Relaxed structures from a DFT study of H on O's site in a stack of amorphous HfO2 between TiN(001) electrodes with 5.2 more O per nm²

They can include metastable forms and reference structures, such as a clean host or a free molecule. Learned potentials proposed many of the starting structures, and made any amorphous part.

A periodic cell (HHf53N65O117Ti65), relaxed in HSE06:
301
Lattice="10.79 0 0 0 10.79 0 0.7237 -0.3621 28.615" pbc="T T T"
Ti 1.74 1.535 0.022
Ti 3.39 3.966 0.033
Ti 0.933 5.577 0.019
Ti 5.164 6.477 0.032
Ti 10.078 3.11 0.09
N 9.668 5.21 0.114
N 2.975 6.072 0.15
N 7.196 6.886 0.146
Ti 2.43 8.143 0.079
N 8.838 9.374 0.144
N 2.072 10.195 0.062
Ti 4.365 10.669 0.057
N 6.325 0.283 0.213
N 3.844 1.916 0.173
N 7.953 2.72 0.216
N 1.333 3.541 0.214
N 5.517 4.435 0.234
N 0.513 7.692 0.199
N 4.762 8.595 0.195
N 10.419 1.097 0.253
N 8.399 0.662 2.236
N 1.754 1.484 2.2
N 5.909 2.331 2.181
Ti 7.921 2.736 2.25
N 10.055 3.156 2.205
N 3.418 3.99 2.194
N 7.586 4.82 2.201
N 0.929 5.639 2.199
N 5.089 6.496 2.208
N 9.227 7.302 2.197
N 2.577 8.16 2.166
Ti 4.692 8.607 2.225
N 6.766 8.973 2.208
Ti 8.867 9.38 2.241
N 0.079 9.804 2.246
Ti 2.07 10.187 2.223
N 4.247 10.632 2.179
Ti 6.399 0.315 2.253
Ti 10.389 1.039 2.257
Ti 3.912 1.892 2.264
Ti 1.376 3.564 2.295
Ti 5.495 4.365 2.268
Ti 9.668 5.256 2.273
Ti 2.961 6.097 2.256
Ti 7.21 6.874 2.273
Ti 0.464 7.74 2.25
N 6.32 0.255 4.347
N 10.466 1.083 4.35
Ti 1.732 1.52 4.32
N 3.829 1.92 4.339
Ti 5.91 2.336 4.342
N 7.989 2.74 4.346
Ti 10.076 3.113 4.324
Ti 3.401 3.988 4.313
N 5.501 4.408 4.341
Ti 7.591 4.853 4.336
N 9.639 5.236 4.337
Ti 0.902 5.612 4.316
N 3.005 6.06 4.319
Ti 5.12 6.503 4.338
N 7.163 6.902 4.316
N 0.507 7.733 4.343
Ti 2.626 8.145 4.32
N 4.661 8.563 4.313
Ti 6.708 8.948 4.343
N 8.808 9.397 4.339
N 2.175 10.223 4.31
Ti 4.228 10.628 4.295
Ti 8.419 0.648 4.372
N 1.338 3.578 4.355
Ti 9.186 7.348 4.367
Ti 10.892 9.86 4.383
Ti 10.45 1.117 6.436
Ti 3.867 1.886 6.437
Ti 7.955 2.735 6.445
Ti 1.379 3.583 6.411
Ti 5.478 4.313 6.403
Ti 9.685 5.222 6.422
Ti 2.951 6.066 6.39
N 5.08 6.477 6.431
Ti 7.18 6.883 6.372
Ti 0.522 7.735 6.437
Ti 4.637 8.642 6.385
Ti 8.805 9.418 6.436
Ti 2.173 10.235 6.416
N 4.247 10.639 6.436
Ti 6.314 0.304 6.46
N 8.394 0.679 6.499
N 1.759 1.514 6.474
N 5.907 2.319 6.497
N 10.065 3.165 6.454
N 3.421 3.982 6.466
N 7.573 4.819 6.466
N 0.926 5.649 6.469
N 9.227 7.33 6.49
N 2.591 8.158 6.462
N 6.726 8.979 6.48
N 10.888 9.825 6.502
N 9.627 5.255 8.444
N 2.971 6.046 8.416
N 7.161 6.893 8.44
N 6.305 0.264 8.543
N 10.499 1.11 8.505
N 3.825 1.93 8.477
N 7.966 2.756 8.479
N 1.364 3.598 8.53
N 5.538 4.367 8.498
Ti 5.12 6.445 8.476
N 0.529 7.776 8.519
N 4.624 8.564 8.489
N 8.777 9.4 8.523
N 2.194 10.245 8.474
Ti 9.15 7.387 8.616
Ti 2.663 8.131 8.584
Ti 10.957 9.887 8.633
Ti 7.618 4.856 8.651
Ti 0.936 5.619 8.701
Ti 6.631 8.915 8.737
Ti 8.405 0.651 8.788
Ti 1.751 1.558 8.798
Ti 5.929 2.332 8.796
Ti 10.058 3.157 8.842
Ti 3.397 3.978 8.81
Ti 4.204 -0.06 8.972
O 5.001 6.171 10.316
O 8.592 0.823 10.514
O 9.96 3.445 10.535
O 7.611 4.922 10.545
O 0.657 5.816 10.462
O 9.305 7.379 10.532
O 2.644 7.997 10.464
O 11.051 9.823 10.497
O 5.711 2.458 10.576
O 3.669 3.848 10.601
O 6.365 8.536 10.565
O 4.144 0.243 10.665
O 1.859 1.512 10.683
Hf 5.726 4.464 11.238
Hf 0.632 7.869 11.222
Hf 9.631 5.247 11.564
Hf 4.367 7.636 11.555
Hf 3.741 2.039 11.904
Hf 7.915 8.408 11.892
Hf 0.995 0.229 12.047
Hf 8.426 1.271 12.445
O 7.313 10.359 12.369
O 7.336 2.869 12.591
O 1.575 9.145 12.622
O 5.467 6.112 12.699
O 10.879 6.605 12.672
O 9.685 8.938 12.67
O 8.3 6.482 12.81
O 2.983 6.846 12.837
O 10.407 1.323 12.957
O 4.868 3.651 12.971
O 4.504 9.03 12.965
O 2.411 3.493 13.054
O 2.535 0.894 13.159
O 10.054 4.18 13.152
O 4.963 1.154 13.567
O 6.974 8.28 13.724
Hf 3.395 5.18 13.88
Hf 6.065 10.108 13.991
Hf 9.76 7.507 14.112
Hf 0.71 3.36 14.15
Hf 2.795 8.626 14.217
Hf 6.292 2.78 14.359
Hf 6.662 6.302 14.39
O 7.487 1.024 14.463
O 7.391 4.464 14.752
O 1.632 4.989 14.979
O 0.799 7.835 14.968
Hf 3.331 0.947 15.178
O 4.914 5.236 15.213
O 4.362 9.877 15.243
O 1.857 10.161 15.234
O 8.584 6.498 15.526
O 3.215 7.039 15.467
O 9.261 8.939 15.532
O 1.724 2.137 15.638
O 4.806 2.362 15.871
O 10.217 3.383 15.881
O 10.07 0.755 15.979
O 6.808 9.895 15.999
O 6.224 7.292 16.174
Hf 11.007 9.62 16.299
Hf 8.726 4.564 16.386
Hf 8.134 0.675 16.47
O 7.446 2.672 16.451
Hf 1.405 6.538 16.548
Hf 4.589 6.377 17.048
Hf 7.89 8.198 17.054
O 3.518 0.405 17.216
Hf 11.22 2.061 17.175
O 10.514 5.597 17.206
Hf 5.065 9.803 17.305
O 0.72 8.136 17.518
Hf 5.717 2.734 17.67
O 4.033 8.216 17.671
O 5.813 4.741 17.823
O 8.964 9.925 17.796
O 0.703 0.115 17.922
O 6.489 0.774 17.897
O 2.774 5.798 17.858
H 9.348 1.774 18.11
O 8.186 6.626 18.276
O 8.493 4.278 18.35
O 6.508 8.834 18.482
O 1.799 2.197 18.656
Hf 2.619 0.355 19.056
Hf 9.985 5.875 19.134
O 4.599 2.04 19.241
O 10.722 3.857 19.427
O 4.978 6.452 19.372
O 4.568 10.216 19.432
Hf 10.068 10.33 19.494
O 6.86 2.9 19.637
Hf 6.896 5.409 19.567
Hf 8.923 2.846 19.916
O 1.003 6.5 19.945
O 9.723 8.203 19.901
Hf 6.289 0.649 19.976
Hf 2.985 6.081 20.003
O 1.29 9.83 20.009
O 2.978 4.082 20.128
O 8.342 0.702 20.236
Hf 5.309 8.348 20.273
O 10.603 1.439 20.438
O 8.704 5.015 20.647
O 7.18 7.247 20.575
Hf 1.336 2.892 20.653
O 3.119 7.998 20.788
O 2.696 1.262 20.868
Hf 4.505 3.053 21.02
Hf 0.843 8.217 21.11
O 6.464 9.78 21.256
O 5.71 4.653 21.389
O 10.06 9.78 21.603
O 5.577 1.464 21.723
Hf 8.527 8.178 21.741
O 8.976 2.848 21.983
O 0.611 4.271 22.051
O 2.987 5.908 22.138
O 10.08 6.983 22.067
O 5.277 7.416 22.179
Hf 9.623 0.918 22.379
O 2.997 2.985 22.483
O 3.975 9.987 22.487
Hf 9.539 4.939 22.679
Hf 2.779 0.79 22.901
O 0.742 1.352 22.96
O 7.861 6.26 23.062
Hf 3.529 7.846 23.111
O 1.461 8.35 23.056
O 8.103 10.4 23.051
Hf 5.899 -0.061 23.168
Hf 6.011 5.669 23.189
Hf 2.074 4.703 23.482
O 4.268 1.233 24.196
O 10.945 5.716 24.221
O 6.76 1.398 24.381
O 9.323 3.893 24.438
O 6.524 3.969 24.379
O 3.948 4.435 24.437
O 9.503 1.156 24.529
O 9.663 8.72 24.518
O 6.53 9.325 24.55
O 1.914 -0.017 24.609
O 2.465 6.569 24.631
O 5.028 6.776 24.595
Hf 11.296 7.681 24.819
O 3.968 9.014 24.766
O 1.228 3.333 24.854
Hf 5.043 2.829 25.143
Hf 8.385 10.085 25.14
Hf 0.653 1.462 25.259
Hf 8.031 2.606 25.357
Hf 10.543 4.614 25.994
Hf 5.566 8.274 26.013
Hf 3.709 5.731 26.104
Hf 2.938 9.916 26.18
O 1.236 8.806 26.398
O 8.175 0.837 26.63
O 10.209 6.665 26.601
O 6.347 2.492 26.703
O 10.29 -0.26 26.768
O 2.238 1.034 26.807
O 10.614 2.659 26.814
O 4.119 3.757 26.801
O 8.527 4.257 26.77
O 1.717 5.217 26.791
O 7.518 8.748 26.756
O 4.921 10.14 26.836
O 5.676 6.255 26.858
O 3.591 7.765 26.872
Ti 11.302 9.599 28.082
Ti 9.042 0.424 28.194
Ti 9.991 6.877 28.399
Ti 6.587 2.046 28.467
Ti 8.305 4.463 28.546
Ti 7.534 8.582 28.583
